Relaxed structures from a DFT study of these cases:
- Mo(C6H6)2 adsorbed on a full inhibitor layer of bis(dimethylamino)dimethylsilane (bound by SiMe2(NMe2)2 + H* → SiC4H12N* + C2H7N; 2.1 per nm²) on amorphous SiO2 with 4.1 OH per nm²
- the reaction [C4H12NSi]* + Mo(C6H6)2 → [C4H12NSi]Mo(C6H6)* + C6H6 at a full inhibitor layer of bis(dimethylamino)dimethylsilane (bound by SiMe2(NMe2)2 + H* → SiC4H12N* + C2H7N; 2.1 per nm²) on amorphous SiO2 with 4.1 OH per nm²
- the reaction O-H* + Mo(C6H6)2 → O-Mo(C6H6)(C6H6·H)* at a full inhibitor layer of bis(dimethylamino)dimethylsilane (bound by SiMe2(NMe2)2 + H* → SiC4H12N* + C2H7N; 2.1 per nm²) on amorphous SiO2 with 4.1 OH per nm²
- Mo(C6H6)2 adsorbed on a full inhibitor layer of bis(dimethylamino)dimethylsilane (bound by SiMe2(NMe2)2 + H* → SiC4H12N* + C2H7N; 2.1 per nm²), less one molecule per cell, on amorphous SiO2 with 4.1 OH per nm²
- the reaction O-H* + Mo(C6H6)2 → O-Mo(C6H6)(C6H6·H)* at a full inhibitor layer of bis(dimethylamino)dimethylsilane (bound by SiMe2(NMe2)2 + H* → SiC4H12N* + C2H7N; 2.1 per nm²), less one molecule per cell, on amorphous SiO2 with 4.1 OH per nm²
- the reaction [C4H12NSi]* + Mo(C6H6)2 → [C4H12NSi]Mo(C6H6)* + C6H6 at a full inhibitor layer of bis(dimethylamino)dimethylsilane (bound by SiMe2(NMe2)2 + H* → SiC4H12N* + C2H7N; 2.1 per nm²), less one molecule per cell, on amorphous SiO2 with 4.1 OH per nm²

They can include metastable forms and reference structures, such as a clean host or a free molecule. Learned potentials proposed many of the starting structures, and made any amorphous part.

A slab (C12H45N3O60Si32), relaxed in r2SCAN+rVV10 with the first 34 atoms held:
152
Lattice="12.0481 0 0 -0.1842 12.0409 0 0 0 27.5" pbc="T T F"
H 6.495 8.504 6
H 1.397 2.37 6.221
H 5.891 4.253 6.189
H 11.44 11.547 6.235
O 0.269 11.591 6.618
O 0.771 2.226 6.933
O 8.161 3.645 7.092
H 10.633 4.226 7.212
Si 6.606 3.958 7.436
Si 6.571 8.685 7.449
Si 0.771 0.764 7.654
O 7.192 10.182 7.743
H 2.94 4.14 7.884
Si 9.444 3.98 8.027
O 5.941 2.668 8.148
O 7.549 7.546 8.092
O 5.076 8.57 8.086
O 2.237 0.405 8.21
O 6.488 5.182 8.481
O 9.145 0.083 8.704
O 11.695 0.874 8.784
O 9.067 5.368 8.81
O 3.884 10.753 8.875
O 9.703 2.679 8.951
Si 7.654 6.183 8.968
Si 7.948 10.878 9
Si 3.326 0.06 9.347
Si 10.2 1.178 9.301
Si 4.285 9.267 9.312
O 8.806 9.659 9.647
O 2.968 8.441 9.835
O 6.863 11.426 10.101
O 5.329 9.28 10.562
O 2.308 11.819 10.685
Si 3.021 4.3 9.334
O 3.021 5.895 9.474
O 4.475 1.164 9.663
Si 5.369 2.514 9.666
O 4.39 3.747 9.991
O 1.813 3.606 10.164
O 7.312 6.461 10.521
Si 2.85 7.026 10.585
O 6.559 2.632 10.781
O 10.34 1.073 10.899
Si 9.188 9.477 11.218
O 1.409 6.797 11.295
O 11.744 3.243 11.547
O 10.67 10.018 11.473
O 4.13 7.042 11.594
Si 1.312 3.316 11.68
O 9.006 7.967 11.741
Si 7.092 11.491 11.707
Si 10.493 2.308 11.932
O 9.076 3.154 11.851
Si 4.968 8.409 11.922
O 7.973 0.857 12.02
Si 7.608 2.421 12
Si 7.661 7.086 11.964
Si 2.004 0.297 12.134
O 8.151 10.348 12.108
O 1.988 1.931 12.221
O 0.303 11.853 12.317
O 6.406 7.974 12.518
O 1.673 4.582 12.659
O 5.849 11.366 12.73
Si 1.145 6.127 12.757
Si 11.432 10.616 12.765
O 3.995 9.271 12.873
O 7.943 5.953 13.057
O 11.671 6.168 13.327
O 0.32 9.393 13.254
O 2.721 11.611 13.269
O 10.778 1.786 13.419
O 7.079 2.77 13.487
H 9.341 3.883 13.605
H 4.985 5.47 13.766
O 1.915 7.169 13.757
O 10.367 11.216 13.848
Si 3.365 10.289 13.968
Si 1.136 8.499 14.333
H 7.917 10.288 14.319
Si 5.939 11.34 14.391
Si 10.294 0.674 14.492
O 9.306 4.241 14.501
Si 8.544 5.676 14.541
H 4.91 3.967 14.68
C 4.747 5.044 14.745
O 8.732 0.988 14.757
Si 7.383 1.894 14.859
H 3.683 5.221 14.921
Si 11.26 6.54 14.889
O 9.663 6.8 14.924
O 2.288 9.485 14.888
O 7.138 10.377 14.879
O 4.545 10.755 14.947
O 6.198 0.8 14.96
H 5.823 8.129 15.118
O 0.001 7.916 15.332
O 7.405 5.62 15.663
O 11.141 0.801 15.836
H 2.185 3.514 15.772
O 11.707 5.366 15.867
H 7.58 3.714 16.15
Si 5.784 5.86 16.051
C 5.543 7.694 16.079
H 0.716 2.607 16.173
O 7.3 2.79 16.183
H 1.1 11.403 16.177
H 4.498 7.95 16.276
C 1.457 3.308 16.562
H 2.5 6.419 16.605
H 10.699 9.899 16.67
H 6.156 8.195 16.831
H 9.091 10.615 16.818
H 4.381 3.516 16.917
H 2.525 0.217 17.091
Si 0.624 4.869 17.106
C 1.46 11.608 17.186
C 10.087 10.578 17.271
Si 11.045 0.229 17.399
H 1.986 2.809 17.376
C 1.867 6.212 17.473
N 5.505 5.159 17.582
H 9.883 5.426 17.578
H 1.794 10.656 17.624
C 4.841 3.897 17.827
H 1.366 7.143 17.752
H 9.027 1.494 17.946
N 0.609 0.206 17.969
H 5.542 3.135 18.189
H 2.534 5.929 18.291
H 9.98 10.13 18.263
C 10.018 1.4 18.398
H 10.482 2.391 18.393
N 11.607 4.587 18.43
H 6.682 6.614 18.542
H 4.05 4.017 18.581
C 10.306 5.21 18.559
C 6.169 5.676 18.762
H 9.613 4.534 19.078
H 6.916 4.967 19.145
H 10.341 6.15 19.133
C 1.037 0.572 19.296
H 1.902 1.251 19.255
H 9.881 1.074 19.432
H 1.11 3.754 19.577
H 5.449 5.867 19.568
C 0.137 4.235 19.711
H 0.24 1.084 19.834
H 1.159 11.738 19.889
H 11.541 3.526 20.246
H 0.278 5.11 20.363

A slab (C18H51MoN3O60Si32), relaxed in r2SCAN+rVV10 with the first 34 atoms held:
165
Lattice="12.0481 0 0 -0.1842 12.0409 0 0 0 30" pbc="T T F"
H 6.495 8.504 6
H 1.397 2.37 6.221
H 5.891 4.253 6.189
H 11.44 11.547 6.236
O 0.269 11.591 6.618
O 0.771 2.226 6.933
O 8.161 3.645 7.092
H 10.633 4.226 7.212
Si 6.606 3.958 7.436
Si 6.571 8.685 7.449
Si 0.771 0.764 7.654
O 7.192 10.182 7.744
H 2.94 4.14 7.884
Si 9.444 3.98 8.027
O 5.941 2.668 8.148
O 7.549 7.546 8.092
O 5.076 8.57 8.086
O 2.237 0.405 8.21
O 6.488 5.182 8.481
O 9.145 0.083 8.704
O 11.695 0.874 8.784
O 9.067 5.368 8.81
O 3.884 10.753 8.875
O 9.703 2.679 8.951
Si 7.654 6.183 8.968
Si 7.948 10.878 9.001
Si 3.326 0.06 9.346
Si 10.2 1.178 9.301
Si 4.285 9.267 9.312
O 8.806 9.659 9.647
O 2.968 8.441 9.835
O 6.863 11.426 10.101
O 5.329 9.28 10.562
O 2.308 11.819 10.685
Si 3.023 4.3 9.333
O 3.048 5.896 9.458
O 4.478 1.16 9.663
Si 5.37 2.511 9.665
O 4.387 3.738 9.995
O 1.808 3.621 10.165
O 7.318 6.458 10.524
Si 2.86 7.021 10.571
O 6.565 2.635 10.775
O 10.337 1.068 10.901
Si 9.185 9.478 11.219
O 1.411 6.785 11.255
O 10.665 10.026 11.466
O 11.743 3.226 11.556
O 4.132 7.039 11.591
Si 1.309 3.318 11.68
O 9.006 7.969 11.746
Si 7.086 11.489 11.707
Si 10.495 2.29 11.95
O 9.08 3.142 11.867
Si 4.967 8.408 11.922
O 7.968 0.854 12.013
Si 7.605 2.416 11.998
Si 7.662 7.085 11.969
Si 2.003 0.301 12.132
O 8.144 10.344 12.11
O 1.996 1.937 12.218
O 0.298 11.865 12.308
O 6.405 7.973 12.518
O 1.653 4.589 12.657
Si 1.128 6.138 12.719
O 5.84 11.369 12.729
Si 11.432 10.624 12.755
O 3.992 9.27 12.872
O 7.944 5.958 13.07
O 11.641 6.22 13.245
O 0.325 9.403 13.235
O 2.712 11.61 13.268
O 10.783 1.771 13.441
O 7.059 2.764 13.48
H 9.32 3.869 13.575
H 5.107 5.356 13.741
O 1.905 7.173 13.721
O 10.371 11.21 13.846
Si 3.355 10.286 13.967
Si 1.131 8.499 14.311
H 7.877 10.254 14.285
Si 5.924 11.339 14.39
Si 10.27 0.656 14.503
O 9.306 4.215 14.478
Si 8.547 5.649 14.548
O 8.703 0.966 14.72
H 4.858 3.921 14.726
C 4.779 5.009 14.725
Si 7.368 1.886 14.848
H 3.725 5.276 14.829
Si 11.273 6.528 14.833
O 9.677 6.756 14.948
O 2.278 9.479 14.883
O 7.123 10.373 14.873
O 4.531 10.754 14.947
O 6.178 0.799 14.963
H 5.703 8.058 15.055
O -0.003 7.902 15.302
H 2.084 3.347 15.371
O 11.816 5.305 15.698
O 7.411 5.577 15.674
O 11.044 0.762 15.898
H 0.727 2.422 16.044
H 7.576 3.711 16.131
Si 5.785 5.83 16.054
C 5.546 7.665 16.062
O 7.327 2.777 16.177
H 1.206 11.788 16.219
C 1.503 3.154 16.278
H 4.534 7.935 16.375
H 10.732 9.727 16.353
H 9.085 10.342 16.544
H 2.092 6.817 16.609
H 6.253 8.191 16.704
H 4.71 3.308 16.919
Si 0.758 4.741 16.879
H 2.179 2.709 17.011
C 10.077 10.306 17.006
H 3.061 5.458 17.187
C 2.097 5.963 17.293
C 1.382 11.644 17.287
Si 10.714 12.016 17.368
H 9.932 3.505 17.459
H 9.925 5.283 17.473
H 1.609 10.582 17.459
H 2.462 0.178 17.553
N 5.446 5.164 17.588
C 4.956 3.824 17.846
H 8.796 1.134 17.89
H 9.979 9.755 17.945
C 10.242 4.395 18.017
N 0.422 0.062 18.055
N 11.695 4.453 18.218
H 2.203 6.503 18.311
H 0.173 8.813 18.254
H 5.7 3.217 18.374
C 9.672 0.83 18.47
H 4.052 3.865 18.472
H 6.086 6.889 18.612
C 5.716 5.886 18.819
H 0.571 2.631 18.867
H 10.162 7.541 18.94
H 10.072 1.719 18.956
H 9.747 4.404 18.992
H 9.325 0.146 19.249
C 0.174 8.232 19.169
C 0.167 3.57 19.261
H 6.467 5.367 19.429
H 4.802 5.978 19.421
Mo 0.647 6.094 19.36
C 0.447 11.971 19.487
C 11.057 7.492 19.552
H 2.26 8.64 19.627
H 1.503 0.521 19.796
H 1.025 4.051 19.824
H 0.625 10.931 19.793
H 11.814 0.3 20.038
H 11.442 3.35 19.996
C 1.357 8.134 19.956
C 11.07 6.711 20.749
H 10.194 6.142 21.041
C 1.406 7.294 21.097
C 0.232 6.569 21.477
H 2.321 7.197 21.667
H 0.269 5.897 22.326

A slab (C20H46MoN2O60Si31), relaxed in r2SCAN+rVV10 with the first 34 atoms held:
160
Lattice="12.0481 0 0 -0.1842 12.0409 0 0 0 27.5" pbc="T T F"
H 6.495 8.504 6
H 1.397 2.37 6.221
H 5.891 4.253 6.189
H 11.44 11.547 6.235
O 0.269 11.591 6.618
O 0.771 2.226 6.933
O 8.161 3.645 7.092
H 10.633 4.226 7.212
Si 6.606 3.958 7.436
Si 6.571 8.685 7.449
Si 0.771 0.764 7.654
O 7.192 10.182 7.743
H 2.94 4.14 7.884
Si 9.444 3.98 8.027
O 5.941 2.668 8.148
O 7.549 7.546 8.092
O 5.076 8.57 8.086
O 2.237 0.405 8.21
O 6.488 5.182 8.481
O 9.145 0.083 8.704
O 11.695 0.874 8.784
O 9.067 5.368 8.81
O 3.884 10.753 8.875
O 9.703 2.679 8.951
Si 7.654 6.183 8.968
Si 7.948 10.878 9
Si 3.326 0.06 9.347
Si 10.2 1.178 9.301
Si 4.285 9.267 9.312
O 8.806 9.659 9.647
O 2.968 8.441 9.835
O 6.863 11.426 10.101
O 5.329 9.28 10.562
O 2.308 11.819 10.685
Si 3.02 4.295 9.331
O 3.003 5.889 9.475
O 4.471 1.165 9.661
Si 5.366 2.513 9.663
O 4.392 3.75 9.99
O 1.816 3.576 10.144
O 7.315 6.456 10.523
Si 2.846 7.025 10.582
O 6.557 2.618 10.773
O 10.342 1.079 10.899
Si 9.188 9.481 11.224
O 1.403 6.802 11.295
O 11.743 3.262 11.533
O 10.658 10.03 11.528
O 4.131 7.034 11.585
Si 1.313 3.308 11.663
O 9.007 7.967 11.735
Si 7.093 11.493 11.705
O 9.063 3.167 11.821
Si 10.485 2.329 11.914
Si 4.968 8.401 11.919
O 7.97 0.858 12.042
Si 7.603 2.423 11.994
Si 7.662 7.088 11.965
Si 2.002 0.281 12.142
O 8.144 10.347 12.107
O 1.965 1.918 12.221
O 0.314 11.815 12.366
O 6.406 7.974 12.515
O 1.713 4.578 12.623
O 5.841 11.358 12.716
Si 1.178 6.12 12.757
Si 11.398 10.622 12.841
O 3.984 9.258 12.866
O 7.954 5.967 13.069
O 2.745 11.61 13.268
O 10.75 1.826 13.403
O 11.726 6.099 13.379
O 0.224 9.368 13.376
O 7.071 2.793 13.472
H 9.32 3.874 13.58
O 1.94 7.186 13.738
O 10.335 11.271 13.901
Si 3.371 10.278 13.965
Si 1.139 8.478 14.376
H 7.995 10.401 14.392
Si 5.952 11.338 14.371
Si 10.311 0.747 14.535
O 9.296 4.224 14.48
Si 8.578 5.677 14.535
O 8.752 1.091 14.846
O 6.214 0.799 14.926
Si 7.36 1.942 14.862
Si 11.301 6.469 14.934
O 9.715 6.786 14.91
O 2.287 9.493 14.895
O 7.156 10.379 14.866
O 4.571 10.727 14.932
H 1.655 3.098 15.078
H 5.911 8.23 15.191
H 4.74 6.921 15.379
O 0.095 7.796 15.417
H 2.574 4.546 15.507
O 7.45 5.636 15.679
O 11.25 0.846 15.818
C 1.988 3.718 15.915
O 11.626 5.262 15.928
C 5.415 7.588 15.922
H 7.231 3.836 16.05
O 7.171 2.872 16.154
H 4.033 0.624 16.288
H 11.392 1.727 16.288
H 2.658 3.115 16.53
H 4.814 8.235 16.565
Si 6.71 6.621 16.828
H 8.461 8.366 16.848
Si 0.546 4.347 16.885
H 9.741 3.871 17.02
H 6.251 10.028 17.158
C 3.815 0.72 17.342
N 11.611 2.987 17.404
H 2.476 10.928 17.448
H 7.666 0.123 17.503
H 4.975 2.536 17.552
H 4.01 6.18 17.572
C 8.096 7.621 17.559
C 10.227 3.272 17.79
H 8.943 6.98 17.817
H 9.67 2.335 17.881
N 5.981 5.6 17.986
H 1.545 6.304 18.013
C 2.86 11.776 18.005
C 4.344 1.819 18.065
H 1.267 1.967 18.136
C 6.297 10.465 18.146
H 4.166 4.539 18.197
C 1.046 5.389 18.342
C 4.564 5.557 18.273
C 7.002 11.676 18.343
C 0.23 2.156 18.417
H 11.775 1.188 18.489
H 7.777 8.146 18.46
H 7.841 4.907 18.67
H 6.532 3.739 18.83
H 10.166 3.798 18.754
C 6.779 4.805 18.901
H 0.171 5.686 18.926
H 1.73 4.854 19.005
H 5.098 8.911 19.081
Mo 4.859 11.963 19.087
C 5.648 9.834 19.237
H 4.348 5.92 19.289
H 0.218 2.627 19.409
C 2.605 11.894 19.395
C 4.076 1.946 19.454
C 7.238 0.221 19.632
H 7.757 1.162 19.777
H 6.63 5.124 19.943
H 2.022 11.137 19.906
H 4.483 2.781 20.014
C 3.298 0.963 20.117
C 5.709 10.414 20.528
C 6.41 11.629 20.725
H 3.108 1.05 21.18
H 5.2 9.941 21.36
H 6.621 0.045 21.708

A slab (C20H46MoN2O60Si31), relaxed in r2SCAN+rVV10 with the first 34 atoms held:
160
Lattice="12.0481 0 0 -0.1842 12.0409 0 0 0 27.5" pbc="T T F"
H 6.495 8.504 6
H 1.397 2.37 6.221
H 5.891 4.253 6.189
H 11.44 11.547 6.235
O 0.269 11.591 6.618
O 0.771 2.226 6.933
O 8.161 3.645 7.092
H 10.633 4.226 7.212
Si 6.606 3.958 7.436
Si 6.571 8.685 7.449
Si 0.771 0.764 7.654
O 7.192 10.182 7.743
H 2.94 4.14 7.884
Si 9.444 3.98 8.027
O 5.941 2.668 8.148
O 7.549 7.546 8.092
O 5.076 8.57 8.086
O 2.237 0.405 8.21
O 6.488 5.182 8.481
O 9.145 0.083 8.704
O 11.695 0.874 8.784
O 9.067 5.368 8.81
O 3.884 10.753 8.875
O 9.703 2.679 8.951
Si 7.654 6.183 8.968
Si 7.948 10.878 9
Si 3.326 0.06 9.347
Si 10.2 1.178 9.301
Si 4.285 9.267 9.312
O 8.806 9.659 9.647
O 2.968 8.441 9.835
O 6.863 11.426 10.101
O 5.329 9.28 10.562
O 2.308 11.819 10.685
Si 3.02 4.294 9.331
O 3.005 5.889 9.472
O 4.472 1.164 9.661
Si 5.366 2.514 9.663
O 4.392 3.749 9.991
O 1.814 3.578 10.145
O 7.313 6.456 10.521
Si 2.847 7.024 10.58
O 6.558 2.619 10.773
O 10.344 1.079 10.899
Si 9.188 9.482 11.224
O 1.404 6.8 11.29
O 11.743 3.261 11.539
O 10.656 10.035 11.53
O 4.133 7.032 11.583
Si 1.313 3.308 11.665
O 9.009 7.967 11.732
Si 7.092 11.491 11.707
O 9.063 3.163 11.826
Si 10.486 2.326 11.918
Si 4.969 8.399 11.917
O 7.971 0.855 12.038
Si 7.602 2.419 11.994
Si 7.664 7.089 11.962
Si 2.001 0.281 12.141
O 8.142 10.344 12.108
O 1.966 1.917 12.22
O 0.314 11.815 12.369
O 6.407 7.971 12.514
O 1.713 4.578 12.624
O 5.845 11.361 12.726
Si 1.177 6.12 12.753
Si 11.397 10.623 12.845
O 3.984 9.256 12.863
O 7.962 5.964 13.06
O 2.745 11.608 13.266
O 10.751 1.821 13.407
O 11.723 6.102 13.371
O 0.22 9.365 13.376
O 7.059 2.783 13.47
H 9.318 3.867 13.567
O 1.939 7.187 13.732
O 10.338 11.27 13.911
Si 3.367 10.273 13.961
Si 1.136 8.475 14.375
H 7.989 10.395 14.44
Si 5.947 11.333 14.381
Si 10.302 0.746 14.54
O 9.304 4.218 14.467
Si 8.585 5.671 14.526
O 8.739 1.085 14.835
O 6.203 0.793 14.945
Si 7.347 1.935 14.862
Si 11.304 6.463 14.929
O 9.718 6.78 14.913
O 2.284 9.49 14.893
O 7.138 10.365 14.89
O 4.563 10.72 14.934
H 1.463 2.918 15.07
H 4.816 6.712 15.165
H 5.765 8.197 15.209
H 2.517 4.29 15.435
O 0.093 7.792 15.415
O 7.457 5.62 15.666
O 11.22 0.856 15.838
C 5.314 7.421 15.832
C 1.872 3.527 15.88
O 11.635 5.252 15.913
H 7.265 3.831 16.042
O 7.15 2.872 16.149
H 11.313 1.734 16.326
H 2.503 2.882 16.496
H 4.554 7.896 16.456
H 3.042 11.861 16.525
Si 6.656 6.578 16.801
H 8.23 8.465 16.846
Si 0.509 4.291 16.869
H 9.681 3.986 17.018
H 4.061 5.507 17.122
H 5.704 9.749 17.148
H 4.657 1.739 17.207
N 11.498 3.012 17.439
H 4.765 3.91 17.422
C 7.964 7.665 17.541
C 3.208 0.16 17.551
H 8.876 7.094 17.74
C 10.126 3.373 17.8
C 4.679 4.932 17.812
H 7.085 11.723 17.774
C 4.013 1.262 17.938
H 9.52 2.466 17.895
H 1.72 6.168 17.925
N 5.972 5.561 17.989
H 1.098 1.943 18.229
C 5.749 10.062 18.182
H 1.642 10.665 18.21
C 1.116 5.331 18.285
C 0.065 2.18 18.484
H 7.631 8.128 18.47
C 6.536 11.185 18.538
C 2.238 11.519 18.511
H 11.572 1.234 18.568
H 6.999 3.845 18.703
H 10.079 3.914 18.756
H 4.148 4.881 18.77
H 0.275 5.75 18.844
H 4.428 8.491 18.906
H 1.728 4.752 18.98
C 6.783 4.886 18.985
H 7.731 5.406 19.123
C 5.023 9.357 19.177
Mo 4.399 11.548 19.238
C 4.009 1.698 19.29
H 0.051 2.676 19.464
H 4.637 2.528 19.594
C 6.581 11.617 19.887
C 2.244 11.946 19.864
H 6.265 4.871 19.953
H 7.354 0.445 20.157
C 3.215 1.02 20.25
C 5.073 9.787 20.527
H 1.653 11.416 20.602
C 5.847 10.921 20.881
H 3.23 1.342 21.285
H 4.51 9.257 21.286
H 5.878 11.256 21.912

A slab (C20H46MoN2O60Si31), relaxed in r2SCAN+rVV10 with the first 34 atoms held:
160
Lattice="12.0481 0 0 -0.1842 12.0409 0 0 0 27.5" pbc="T T F"
H 6.495 8.504 6
H 1.397 2.37 6.221
H 5.891 4.253 6.189
H 11.44 11.547 6.235
O 0.269 11.591 6.618
O 0.771 2.226 6.933
O 8.161 3.645 7.092
H 10.633 4.226 7.212
Si 6.606 3.958 7.436
Si 6.571 8.685 7.449
Si 0.771 0.764 7.654
O 7.192 10.182 7.743
H 2.94 4.14 7.884
Si 9.444 3.98 8.027
O 5.941 2.668 8.148
O 7.549 7.546 8.092
O 5.076 8.57 8.086
O 2.237 0.405 8.21
O 6.488 5.182 8.481
O 9.145 0.083 8.704
O 11.695 0.874 8.784
O 9.067 5.368 8.81
O 3.884 10.753 8.875
O 9.703 2.679 8.951
Si 7.654 6.183 8.968
Si 7.948 10.878 9
Si 3.326 0.06 9.347
Si 10.2 1.178 9.301
Si 4.285 9.267 9.312
O 8.806 9.659 9.647
O 2.968 8.441 9.835
O 6.863 11.426 10.101
O 5.329 9.28 10.562
O 2.308 11.819 10.685
Si 3.02 4.294 9.331
O 3.003 5.888 9.474
O 4.471 1.164 9.661
Si 5.366 2.513 9.663
O 4.392 3.749 9.99
O 1.815 3.574 10.143
O 7.316 6.454 10.523
Si 2.846 7.024 10.58
O 6.559 2.618 10.771
O 10.345 1.081 10.899
Si 9.187 9.482 11.224
O 1.404 6.801 11.293
O 11.744 3.263 11.538
O 10.656 10.032 11.531
O 4.132 7.032 11.584
Si 1.315 3.307 11.663
O 9.008 7.968 11.735
Si 7.093 11.495 11.705
O 9.063 3.168 11.824
Si 10.485 2.33 11.917
Si 4.969 8.399 11.917
O 7.975 0.858 12.038
Si 7.603 2.422 11.992
Si 7.663 7.088 11.965
Si 2.002 0.28 12.143
O 8.141 10.346 12.106
O 1.965 1.916 12.221
O 0.316 11.813 12.371
O 6.406 7.972 12.514
O 1.719 4.577 12.621
O 5.842 11.369 12.718
Si 1.182 6.119 12.755
Si 11.395 10.623 12.845
O 3.986 9.256 12.864
O 7.958 5.969 13.07
O 2.748 11.609 13.267
O 10.749 1.827 13.406
O 11.732 6.093 13.381
O 0.216 9.367 13.385
O 7.061 2.789 13.467
H 9.316 3.872 13.584
O 1.943 7.188 13.733
O 10.329 11.273 13.903
Si 3.372 10.275 13.963
Si 1.139 8.476 14.378
H 8.003 10.424 14.399
Si 5.952 11.345 14.373
Si 10.302 0.749 14.537
O 9.287 4.221 14.485
Si 8.581 5.68 14.537
O 8.742 1.096 14.841
O 6.203 0.803 14.939
Si 7.349 1.945 14.861
Si 11.309 6.461 14.937
O 9.724 6.783 14.91
O 2.288 9.491 14.894
O 7.161 10.391 14.866
O 4.573 10.722 14.93
H 1.548 3.015 15.042
H 5.967 8.265 15.202
H 4.768 6.982 15.398
O 0.103 7.786 15.421
H 2.553 4.409 15.462
O 7.456 5.65 15.685
O 11.23 0.847 15.827
C 1.929 3.612 15.875
O 11.63 5.252 15.928
C 5.461 7.636 15.937
H 7.247 3.845 16.042
O 7.155 2.884 16.147
H 11.352 1.725 16.31
H 3.865 0.35 16.391
H 2.574 2.969 16.477
H 4.877 8.298 16.581
Si 6.74 6.648 16.842
H 8.518 8.358 16.845
Si 0.535 4.306 16.871
H 9.718 3.911 17.039
H 6.368 10.185 17.207
C 3.707 0.565 17.439
H 4.928 2.356 17.4
N 11.567 2.983 17.42
H 4.031 6.194 17.536
C 8.138 7.632 17.567
H 7.699 0.288 17.763
C 10.193 3.308 17.811
H 8.976 6.985 17.842
H 2.328 10.832 17.798
H 9.612 2.387 17.918
H 4.246 4.47 17.861
C 4.304 1.716 18.014
N 5.999 5.659 18.017
H 1.613 6.236 17.972
H 1.201 1.929 18.156
C 4.57 5.476 18.153
C 6.344 10.56 18.222
C 2.764 11.72 18.241
C 1.1 5.334 18.313
C 0.171 2.149 18.441
H 11.692 1.196 18.53
H 7.82 8.176 18.457
C 7.004 11.77 18.541
H 6.632 3.741 18.671
H 10.153 3.846 18.769
H 7.84 5.023 18.799
C 6.775 4.806 18.898
H 0.248 5.653 18.919
H 1.786 4.78 18.958
H 5.151 8.911 18.99
H 4.258 5.632 19.195
C 5.659 9.838 19.233
Mo 4.826 11.956 19.191
C 4.114 1.994 19.392
H 0.178 2.635 19.426
C 2.59 11.989 19.623
H 4.575 2.867 19.84
C 7.161 0.223 19.868
H 6.497 4.973 19.947
H 7.655 1.157 20.11
C 3.35 1.11 20.195
H 2.019 11.307 20.241
C 5.64 10.327 20.563
C 6.296 11.541 20.88
H 3.224 1.313 21.252
H 5.112 9.78 21.335
H 6.273 11.919 21.895

A slab (C8H34N2O60Si31), relaxed in r2SCAN+rVV10 with the first 34 atoms held:
135
Lattice="12.0481 0 0 -0.1842 12.0409 0 0 0 27.5" pbc="T T F"
H 6.495 8.504 6
H 1.397 2.37 6.221
H 5.891 4.253 6.189
H 11.44 11.547 6.235
O 0.269 11.591 6.618
O 0.771 2.226 6.933
O 8.161 3.645 7.092
H 10.633 4.226 7.212
Si 6.606 3.958 7.436
Si 6.571 8.685 7.449
Si 0.771 0.764 7.654
O 7.192 10.182 7.743
H 2.94 4.14 7.884
Si 9.444 3.98 8.027
O 5.941 2.668 8.148
O 7.549 7.546 8.092
O 5.076 8.57 8.086
O 2.237 0.405 8.21
O 6.488 5.182 8.481
O 9.145 0.083 8.704
O 11.695 0.874 8.784
O 9.067 5.368 8.81
O 3.884 10.753 8.875
O 9.703 2.679 8.951
Si 7.654 6.183 8.968
Si 7.948 10.878 9
Si 3.326 0.06 9.347
Si 10.2 1.178 9.301
Si 4.285 9.267 9.312
O 8.806 9.659 9.647
O 2.968 8.441 9.835
O 6.863 11.426 10.101
O 5.329 9.28 10.562
O 2.308 11.819 10.685
Si 3.01 4.296 9.334
O 3.007 5.892 9.474
O 4.471 1.164 9.659
Si 5.364 2.514 9.668
O 4.381 3.745 9.99
O 1.799 3.602 10.162
O 7.304 6.462 10.515
Si 2.848 7.026 10.581
O 6.526 2.616 10.811
O 10.347 1.095 10.899
Si 9.189 9.47 11.214
O 1.413 6.804 11.303
O 10.672 10.013 11.457
O 11.725 3.266 11.564
O 4.136 7.042 11.581
Si 1.291 3.317 11.678
O 9.011 7.96 11.734
Si 7.099 11.484 11.708
O 9.038 3.164 11.792
Si 10.451 2.348 11.933
Si 4.981 8.402 11.92
O 7.978 0.846 12.026
Si 7.609 2.415 12.006
Si 7.677 7.063 11.961
Si 2.004 0.299 12.13
O 8.154 10.337 12.11
O 1.973 1.933 12.222
O 0.311 11.84 12.317
O 6.411 7.941 12.524
O 1.672 4.581 12.656
Si 11.454 10.589 12.744
O 5.86 11.346 12.742
Si 1.145 6.126 12.758
O 4.001 9.256 12.879
O 8.005 5.906 13.017
O 0.345 9.356 13.199
O 11.668 6.175 13.315
O 2.735 11.616 13.259
O 10.737 1.776 13.404
H 4.886 5.784 13.412
O 7.09 2.7 13.517
O 1.919 7.155 13.772
H 5.183 4.114 13.882
O 10.406 11.169 13.855
Si 3.355 10.284 13.959
C 4.78 5.069 14.227
Si 1.135 8.495 14.321
H 3.708 4.948 14.402
H 7.897 10.193 14.369
Si 5.938 11.283 14.399
Si 10.33 0.629 14.463
Si 8.493 5.744 14.56
O 8.772 0.903 14.794
O 9.2 4.311 14.785
Si 7.424 1.803 14.862
Si 11.241 6.565 14.861
O 9.65 6.856 14.876
O 2.268 9.497 14.882
O 7.096 10.276 14.895
O 6.221 0.737 14.996
O 4.531 10.73 14.953
O -0.009 7.934 15.32
H 8.746 3.768 15.461
O 7.231 5.963 15.535
H 5.182 8.073 15.736
O 11.256 0.694 15.785
O 11.728 5.392 15.841
Si 5.623 5.675 15.752
H 4.214 3.109 15.895
O 7.54 2.757 16.154
H 11.235 1.49 16.322
H 6.779 3.411 16.408
C 4.913 7.252 16.408
H 3.825 7.217 16.477
C 4.514 3.348 16.914
N 5.592 4.341 16.916
H 0.435 2.909 17.2
H 2.314 5.372 17.215
H 4.869 2.425 17.383
H 5.312 7.506 17.392
H 10.745 3.117 17.522
H 3.636 3.692 17.472
Si 11.941 5.273 17.48
H 1.692 6.962 17.619
H 8.787 6.496 17.746
C 11.749 3.45 17.806
C 1.601 5.899 17.852
H 9.242 4.801 17.955
H 10.492 8.266 18.121
C 5.995 4.675 18.284
H 6.772 5.439 18.269
C 9.385 5.806 18.357
N 10.786 6.178 18.359
H 6.398 3.789 18.785
C 10.981 7.549 18.794
H -0.008 7.797 18.838
H 11.907 3.183 18.852
H 5.15 5.051 18.873
H 1.896 5.751 18.893
H 8.977 5.818 19.377
H 10.562 7.691 19.798
